Relaxed structures: P63/mmc Nb2AlC(0001) on Fm-3m Au(111)

13 cells of Nb2AlC(0001) on 16 of Au(111), with [52-70] along [10-1]; the film is strained by +4.2% and +4.2% in the plane and −3.9% along its normal. The learned potential PET-MAD placed the film on the substrate, for up to three pairs of terminations. DFT then relaxed up to 6 Å on each side of the interface, with the rest of the substrate held and the rest of the film rigid, and the same atoms of each slab alone.

The interface (26 Al, 80 Au, 26 C and 52 Nb atoms), relaxed in r2SCAN+rVV10:
184
Lattice="11.6294 0 0 -5.8147 10.0714 0 0 0 38.4" pbc="T T F"
Au 0.001 1.676 7.632
Au 2.909 1.676 7.632
Au 5.816 1.676 7.632
Au 8.724 1.676 7.632
Au -1.452 4.194 7.632
Au 1.455 4.194 7.632
Au 4.362 4.194 7.632
Au 7.27 4.194 7.632
Au -2.906 6.712 7.632
Au 0.001 6.712 7.632
Au 2.909 6.712 7.632
Au 5.816 6.712 7.632
Au -4.359 9.229 7.632
Au -1.452 9.229 7.632
Au 1.455 9.229 7.632
Au 4.362 9.229 7.632
Au 1.454 2.514 10.06
Au 4.361 2.514 10.06
Au 7.269 2.514 10.06
Au 10.176 2.514 10.06
Au 0 5.032 10.06
Au 2.907 5.032 10.06
Au 5.815 5.032 10.06
Au 8.722 5.032 10.06
Au -1.454 7.55 10.06
Au 1.454 7.55 10.06
Au 4.361 7.55 10.06
Au 7.269 7.55 10.06
Au -2.907 10.067 10.06
Au 0 10.067 10.06
Au 2.908 10.067 10.06
Au 5.815 10.067 10.06
Au 1.454 0.839 12.431
Au 4.361 0.839 12.431
Au 7.268 0.839 12.431
Au 10.176 0.839 12.431
Au 0 3.357 12.431
Au 2.907 3.357 12.431
Au 5.815 3.357 12.431
Au 8.722 3.357 12.431
Au -1.454 5.875 12.431
Au 1.454 5.875 12.431
Au 4.361 5.875 12.431
Au 7.268 5.875 12.431
Au -2.907 8.393 12.431
Au 0 8.393 12.431
Au 2.907 8.393 12.431
Au 5.815 8.393 12.431
Au 2.93 6.633 14.699
Au -0.074 6.752 14.719
Au 1.531 9.303 14.699
Au -0.001 1.634 14.821
Au 2.897 1.706 14.811
Au 5.863 1.715 14.839
Au 1.356 4.167 14.762
Au 5.845 6.634 14.822
Au 4.46 9.147 14.767
Au -4.301 9.211 14.815
Au -1.424 9.327 14.776
Au 8.789 1.669 14.868
Au -1.498 4.214 14.851
Au 4.334 4.158 14.871
Au 7.28 4.172 14.875
Au -2.915 6.736 14.867
Au 1.494 7.594 16.89
Au 6.307 0.086 17.23
Au 2.484 4.894 17.209
Au 4.26 7.047 17.204
Au -1.396 7.984 17.234
Au 3.323 9.771 17.229
Au 2.943 0.132 17.283
Au 4.434 2.396 17.263
Au 1.373 2.457 17.28
Au -1.319 2.625 17.267
Au 5.771 4.762 17.337
Au 8.626 5.184 17.348
Au -0.282 5.426 17.252
Au 7.159 7.496 17.268
Au -5.645 9.948 17.267
Au 7.58 2.493 17.357
Nb 8.131 0.554 19.585
Nb -0.309 1.3 19.591
Nb 2.838 2.034 19.606
Nb 5.943 2.821 19.6
Nb 9.079 3.597 19.608
Nb 0.623 4.312 19.568
Nb 3.792 5.156 19.575
Nb 6.854 5.928 19.603
Nb -1.673 6.634 19.585
Nb 1.475 7.442 19.564
Nb 4.633 8.32 19.557
Nb -3.906 9.017 19.593
Nb -0.845 9.783 19.567
C 6.348 1.002 20.727
C 9.524 1.776 20.724
C 4.151 3.348 20.734
C 7.286 4.114 20.736
C -1.174 4.858 20.724
C 1.94 5.656 20.683
C 5.062 6.48 20.712
C -3.434 7.221 20.729
C -0.31 7.976 20.676
C 2.804 8.762 20.663
C 5.962 9.554 20.749
C 3.247 0.243 20.763
C 1.041 2.546 20.759
Nb 1.471 0.755 21.934
Nb 4.61 1.533 21.933
Nb 7.73 2.307 21.927
Nb -0.765 3.081 21.93
Nb 2.377 3.873 21.917
Nb 5.504 4.641 21.929
Nb -2.991 5.404 21.928
Nb 0.139 6.171 21.902
Nb 3.268 6.969 21.897
Nb 6.391 7.73 21.927
Nb -2.095 8.489 21.919
Nb 1.018 9.27 21.894
Nb 4.14 10.053 21.911
Al 8.182 0.501 24.106
Al -0.317 1.276 24.106
Al 2.814 2.05 24.106
Al 5.945 2.825 24.106
Al 9.076 3.6 24.106
Al 0.578 4.375 24.106
Al 3.709 5.149 24.106
Al 6.84 5.924 24.106
Al -1.658 6.699 24.106
Al 1.473 7.473 24.106
Al 4.604 8.248 24.106
Al -3.895 9.023 24.106
Al -0.764 9.798 24.106
Nb 1.471 0.758 26.261
Nb 4.602 1.533 26.261
Nb 7.733 2.308 26.261
Nb -0.765 3.082 26.261
Nb 2.366 3.857 26.261
Nb 5.497 4.632 26.261
Nb -3.002 5.407 26.261
Nb 0.129 6.181 26.261
Nb 3.26 6.956 26.261
Nb 6.392 7.731 26.261
Nb -2.107 8.505 26.261
Nb 1.024 9.28 26.261
Nb 4.155 10.055 26.261
C 3.26 0.242 27.444
C 6.391 1.017 27.444
C 9.522 1.792 27.444
C 1.024 2.567 27.444
C 4.155 3.341 27.444
C 7.286 4.116 27.444
C -1.213 4.891 27.444
C 1.918 5.665 27.444
C 5.049 6.44 27.444
C -3.449 7.215 27.444
C -0.318 7.989 27.444
C 2.813 8.764 27.444
C 5.944 9.539 27.444
Nb 8.183 0.499 28.634
Nb -0.315 1.273 28.634
Nb 2.816 2.048 28.634
Nb 5.947 2.823 28.634
Nb 9.078 3.598 28.634
Nb 0.579 4.372 28.634
Nb 3.71 5.147 28.634
Nb 6.841 5.922 28.634
Nb -1.657 6.696 28.634
Nb 1.474 7.471 28.634
Nb 4.605 8.246 28.634
Nb -3.894 9.021 28.634
Nb -0.763 9.795 28.634
Al 1.478 0.768 30.78
Al 4.609 1.543 30.78
Al 7.74 2.318 30.78
Al -0.758 3.092 30.78
Al 2.373 3.867 30.78
Al 5.504 4.642 30.78
Al -2.994 5.417 30.78
Al 0.137 6.191 30.78
Al 3.268 6.966 30.78
Al 6.399 7.741 30.78
Al -2.1 8.515 30.78
Al 1.031 9.29 30.78
Al 4.162 10.065 30.78

The strained slab of P63/mmc Nb2AlC(0001) alone (26 Al, 26 C and 52 Nb atoms), relaxed in r2SCAN+rVV10:
104
Lattice="11.6294 0 0 -5.8147 10.0714 0 0 0 25.6" pbc="T T F"
Nb 8.184 0.491 7.189
Nb -0.314 1.266 7.189
Nb 2.816 2.041 7.189
Nb 5.948 2.816 7.189
Nb 9.079 3.59 7.189
Nb 0.58 4.365 7.189
Nb 3.711 5.14 7.189
Nb 6.842 5.914 7.189
Nb -1.656 6.689 7.189
Nb 1.475 7.464 7.189
Nb 4.606 8.239 7.189
Nb -3.893 9.013 7.189
Nb -0.762 9.788 7.189
C 3.259 0.235 8.282
C 6.389 1.01 8.282
C 9.521 1.785 8.282
C 1.022 2.56 8.282
C 4.153 3.334 8.282
C 7.284 4.109 8.282
C -1.214 4.884 8.282
C 1.917 5.659 8.282
C 5.048 6.433 8.282
C -3.451 7.208 8.282
C -0.32 7.983 8.282
C 2.811 8.757 8.282
C 5.942 9.532 8.282
Nb 1.463 0.755 9.499
Nb 4.594 1.53 9.499
Nb 7.725 2.304 9.499
Nb -0.773 3.079 9.499
Nb 2.358 3.854 9.499
Nb 5.489 4.628 9.499
Nb -3.01 5.403 9.499
Nb 0.122 6.178 9.499
Nb 3.253 6.953 9.499
Nb 6.383 7.727 9.499
Nb -2.115 8.502 9.499
Nb 1.016 9.277 9.499
Nb 4.147 10.052 9.499
Al 8.178 0.496 11.695
Al -0.321 1.271 11.695
Al 2.81 2.045 11.695
Al 5.941 2.82 11.695
Al 9.072 3.595 11.695
Al 0.574 4.37 11.695
Al 3.705 5.144 11.695
Al 6.836 5.919 11.695
Al -1.663 6.694 11.695
Al 1.468 7.468 11.695
Al 4.599 8.243 11.695
Al -3.899 9.018 11.695
Al -0.768 9.793 11.695
Nb 1.467 0.753 13.85
Nb 4.598 1.528 13.85
Nb 7.729 2.303 13.85
Nb -0.769 3.077 13.85
Nb 2.362 3.852 13.85
Nb 5.493 4.627 13.85
Nb -3.006 5.402 13.85
Nb 0.125 6.176 13.85
Nb 3.256 6.951 13.85
Nb 6.387 7.726 13.85
Nb -2.111 8.5 13.85
Nb 1.02 9.275 13.85
Nb 4.151 10.05 13.85
C 3.256 0.237 15.034
C 6.387 1.012 15.034
C 9.518 1.787 15.034
C 1.019 2.561 15.034
C 4.15 3.336 15.034
C 7.281 4.111 15.034
C -1.217 4.886 15.034
C 1.914 5.66 15.034
C 5.045 6.435 15.034
C -3.454 7.21 15.034
C -0.323 7.984 15.034
C 2.808 8.759 15.034
C 5.939 9.534 15.034
Nb 8.179 0.494 16.223
Nb -0.32 1.268 16.223
Nb 2.812 2.043 16.223
Nb 5.942 2.818 16.223
Nb 9.073 3.592 16.223
Nb 0.575 4.367 16.223
Nb 3.706 5.142 16.223
Nb 6.837 5.917 16.223
Nb -1.661 6.691 16.223
Nb 1.47 7.466 16.223
Nb 4.601 8.241 16.223
Nb -3.898 9.015 16.223
Nb -0.767 9.79 16.223
Al 1.474 0.763 18.369
Al 4.605 1.538 18.369
Al 7.736 2.313 18.369
Al -0.762 3.087 18.369
Al 2.369 3.862 18.369
Al 5.5 4.637 18.369
Al -2.999 5.411 18.369
Al 0.132 6.186 18.369
Al 3.263 6.961 18.369
Al 6.394 7.736 18.369
Al -2.104 8.51 18.369
Al 1.027 9.285 18.369
Al 4.158 10.06 18.369

The interface (26 Al, 80 Au, 26 C and 52 Nb atoms), relaxed in r2SCAN+rVV10:
184
Lattice="11.6294 0 0 -5.8147 10.0714 0 0 0 36" pbc="T T F"
Au 0.001 1.676 6.547
Au 2.909 1.676 6.547
Au 5.816 1.676 6.547
Au 8.724 1.676 6.547
Au -1.452 4.194 6.547
Au 1.455 4.194 6.547
Au 4.362 4.194 6.547
Au 7.27 4.194 6.547
Au -2.906 6.712 6.547
Au 0.001 6.712 6.547
Au 2.909 6.712 6.547
Au 5.816 6.712 6.547
Au -4.359 9.229 6.547
Au -1.452 9.229 6.547
Au 1.455 9.229 6.547
Au 4.362 9.229 6.547
Au 1.454 2.514 8.975
Au 4.361 2.514 8.975
Au 7.269 2.514 8.975
Au 10.176 2.514 8.975
Au 0 5.032 8.975
Au 2.907 5.032 8.975
Au 5.815 5.032 8.975
Au 8.722 5.032 8.975
Au -1.454 7.55 8.975
Au 1.454 7.55 8.975
Au 4.361 7.55 8.975
Au 7.269 7.55 8.975
Au -2.907 10.067 8.975
Au 0 10.067 8.975
Au 2.908 10.067 8.975
Au 5.815 10.067 8.975
Au 1.454 0.839 11.346
Au 4.361 0.839 11.346
Au 7.268 0.839 11.346
Au 10.176 0.839 11.346
Au 0 3.357 11.346
Au 2.907 3.357 11.346
Au 5.815 3.357 11.346
Au 8.722 3.357 11.346
Au -1.454 5.875 11.346
Au 1.454 5.875 11.346
Au 4.361 5.875 11.346
Au 7.268 5.875 11.346
Au -2.907 8.393 11.346
Au 0 8.393 11.346
Au 2.907 8.393 11.346
Au 5.815 8.393 11.346
Au 8.779 1.581 13.625
Au 5.804 1.678 13.602
Au 0.03 1.625 13.717
Au 2.916 1.706 13.724
Au -1.395 4.136 13.665
Au 1.48 4.227 13.696
Au 7.285 4.205 13.727
Au 4.423 4.278 13.674
Au -2.921 6.708 13.702
Au -0.035 6.701 13.714
Au 2.931 6.749 13.732
Au -1.522 9.224 13.686
Au 1.448 9.2 13.72
Au 5.845 6.724 13.773
Au -4.37 9.249 13.821
Au 4.381 9.193 13.842
Au 7.385 2.304 15.881
Au 5.669 0.055 15.994
Au 4.56 2.742 16.008
Au -2.691 4.946 15.999
Au 10.151 2.343 16.103
Au 1.413 2.588 16.084
Au 2.974 4.997 16.079
Au 1.334 7.43 16.135
Au -4.298 7.498 16.188
Au -1.523 7.65 16.174
Au 2.866 0.269 16.334
Au 0.041 4.988 16.254
Au 4.515 7.265 16.314
Au 2.714 9.785 16.388
Au 5.701 9.949 16.393
Au 6.469 4.66 17.161
Al 1.742 4.214 18.246
Al 9.762 0.797 18.281
Al 1.132 1.24 18.274
Al 4.248 1.788 18.281
Al -1.338 3.773 18.253
Al 4.38 5.328 18.257
Al -3.315 6.103 18.258
Al -0.258 6.72 18.271
Al 2.792 7.713 18.266
Al 5.978 8.17 18.316
Al -2.488 8.859 18.316
Al 0.597 9.753 18.335
Al 7.272 2.539 18.351
Nb 6.794 4.651 20.372
Nb 11.323 0.002 20.486
Nb 2.813 0.728 20.487
Nb 5.933 1.517 20.492
Nb 9.076 2.344 20.48
Nb 0.554 3.071 20.475
Nb 3.665 3.834 20.471
Nb -1.668 5.43 20.477
Nb 1.482 6.199 20.467
Nb 4.563 6.995 20.491
Nb -3.905 7.737 20.497
Nb -0.75 8.508 20.497
Nb 2.385 9.337 20.491
C 5.482 3.357 21.619
C 8.579 4.151 21.625
C 0.127 4.903 21.644
C 6.366 6.431 21.632
C 4.594 0.232 21.684
C 7.728 1.047 21.676
C -0.776 1.798 21.673
C 2.336 2.554 21.655
C 3.243 5.658 21.655
C -2.112 7.22 21.674
C 1.039 8.002 21.659
C 4.149 8.793 21.678
C -4.348 9.542 21.683
Nb 7.259 2.853 22.839
Nb 5.036 5.147 22.834
Nb 8.148 5.92 22.845
Nb 9.512 0.524 22.87
Nb 1.011 1.282 22.867
Nb 4.139 2.056 22.852
Nb -1.238 3.616 22.853
Nb 1.901 4.377 22.855
Nb -0.324 6.7 22.865
Nb 2.802 7.483 22.862
Nb 5.928 8.251 22.858
Nb -2.566 9.021 22.875
Nb 0.573 9.807 22.872
Al 2.803 0.767 25.024
Al 5.934 1.542 25.024
Al 9.065 2.316 25.024
Al 0.567 3.091 25.024
Al 3.698 3.866 25.024
Al 6.829 4.64 25.024
Al -1.67 5.415 25.024
Al 1.461 6.19 25.024
Al 4.592 6.965 25.024
Al -3.906 7.739 25.024
Al -0.775 8.514 25.024
Al 2.356 9.289 25.024
Al 5.487 10.063 25.024
Nb 9.512 0.512 27.2
Nb 1.014 1.287 27.2
Nb 4.145 2.061 27.2
Nb 7.276 2.836 27.2
Nb -1.223 3.611 27.2
Nb 1.908 4.386 27.2
Nb 5.039 5.16 27.2
Nb 8.17 5.935 27.2
Nb -0.328 6.71 27.2
Nb 2.803 7.485 27.2
Nb 5.934 8.259 27.2
Nb -2.565 9.034 27.2
Nb 0.566 9.809 27.2
C 4.591 0.253 28.347
C 7.722 1.027 28.347
C -0.776 1.802 28.347
C 2.355 2.577 28.347
C 5.486 3.351 28.347
C 8.617 4.126 28.347
C 0.119 4.901 28.347
C 3.25 5.676 28.347
C 6.38 6.45 28.347
C -2.118 7.225 28.347
C 1.013 8 28.347
C 4.144 8.774 28.347
C -4.354 9.549 28.347
Nb 2.802 0.769 29.486
Nb 5.933 1.543 29.486
Nb 9.064 2.318 29.486
Nb 0.566 3.093 29.486
Nb 3.697 3.867 29.486
Nb 6.828 4.642 29.486
Nb -1.67 5.417 29.486
Nb 1.461 6.192 29.486
Nb 4.592 6.966 29.486
Nb -3.907 7.741 29.486
Nb -0.776 8.516 29.486
Nb 2.355 9.29 29.486
Nb 5.486 10.065 29.486

The strained slab of P63/mmc Nb2AlC(0001) alone (26 Al, 26 C and 52 Nb atoms), relaxed in r2SCAN+rVV10:
104
Lattice="11.6294 0 0 -5.8147 10.0714 0 0 0 25.6" pbc="T T F"
Al 9.486 0.538 7.231
Al 0.989 1.313 7.231
Al 4.118 2.087 7.231
Al 7.252 2.862 7.231
Al -1.25 3.638 7.232
Al 1.882 4.41 7.232
Al 5.014 5.187 7.231
Al 8.145 5.96 7.232
Al -0.355 6.735 7.231
Al 2.778 7.51 7.231
Al 5.908 8.284 7.231
Al -2.59 9.06 7.231
Al 0.541 9.835 7.232
Nb 11.279 0.018 9.366
Nb 2.78 0.793 9.366
Nb 5.912 1.568 9.366
Nb 9.043 2.343 9.366
Nb 0.544 3.117 9.366
Nb 3.675 3.892 9.366
Nb 6.806 4.667 9.366
Nb -1.693 5.442 9.367
Nb 1.439 6.216 9.366
Nb 4.57 6.991 9.366
Nb -3.929 7.766 9.366
Nb -0.798 8.54 9.366
Nb 2.333 9.315 9.366
C 4.565 0.277 10.565
C 7.696 1.052 10.565
C -0.802 1.827 10.565
C 2.329 2.601 10.565
C 5.46 3.376 10.565
C 8.591 4.151 10.565
C 0.092 4.926 10.565
C 3.223 5.7 10.565
C 6.354 6.475 10.565
C -2.144 7.25 10.565
C 0.987 8.024 10.565
C 4.118 8.799 10.565
C -4.381 9.574 10.565
Nb 9.48 0.537 11.758
Nb 0.982 1.312 11.758
Nb 4.113 2.086 11.758
Nb 7.244 2.861 11.758
Nb -1.255 3.636 11.758
Nb 1.876 4.41 11.758
Nb 5.007 5.185 11.758
Nb 8.138 5.96 11.758
Nb -0.36 6.735 11.758
Nb 2.771 7.509 11.758
Nb 5.902 8.284 11.757
Nb -2.597 9.059 11.758
Nb 0.534 9.834 11.758
Al 11.273 0.019 13.911
Al 2.775 0.793 13.911
Al 5.906 1.568 13.911
Al 9.037 2.343 13.911
Al 0.538 3.118 13.911
Al 3.669 3.892 13.911
Al 6.8 4.667 13.911
Al -1.698 5.442 13.911
Al 1.433 6.216 13.911
Al 4.564 6.991 13.911
Al -3.935 7.766 13.911
Al -0.804 8.541 13.911
Al 2.327 9.315 13.911
Nb 9.484 0.538 16.087
Nb 0.986 1.313 16.087
Nb 4.117 2.088 16.087
Nb 7.247 2.863 16.087
Nb -1.251 3.637 16.087
Nb 1.88 4.412 16.087
Nb 5.011 5.187 16.087
Nb 8.142 5.962 16.087
Nb -0.356 6.736 16.087
Nb 2.775 7.511 16.087
Nb 5.906 8.286 16.087
Nb -2.593 9.06 16.087
Nb 0.538 9.835 16.087
C 4.563 0.279 17.234
C 7.694 1.054 17.234
C -0.804 1.829 17.234
C 2.327 2.603 17.234
C 5.458 3.378 17.234
C 8.589 4.153 17.234
C 0.09 4.927 17.234
C 3.221 5.702 17.234
C 6.352 6.477 17.234
C -2.146 7.252 17.234
C 0.985 8.026 17.234
C 4.116 8.801 17.234
C -4.383 9.576 17.234
Nb 11.273 0.02 18.373
Nb 2.774 0.795 18.373
Nb 5.905 1.57 18.373
Nb 9.036 2.345 18.373
Nb 0.538 3.119 18.373
Nb 3.669 3.894 18.373
Nb 6.8 4.669 18.373
Nb -1.699 5.443 18.373
Nb 1.432 6.218 18.373
Nb 4.563 6.993 18.373
Nb -3.935 7.768 18.373
Nb -0.804 8.542 18.373
Nb 2.327 9.317 18.373
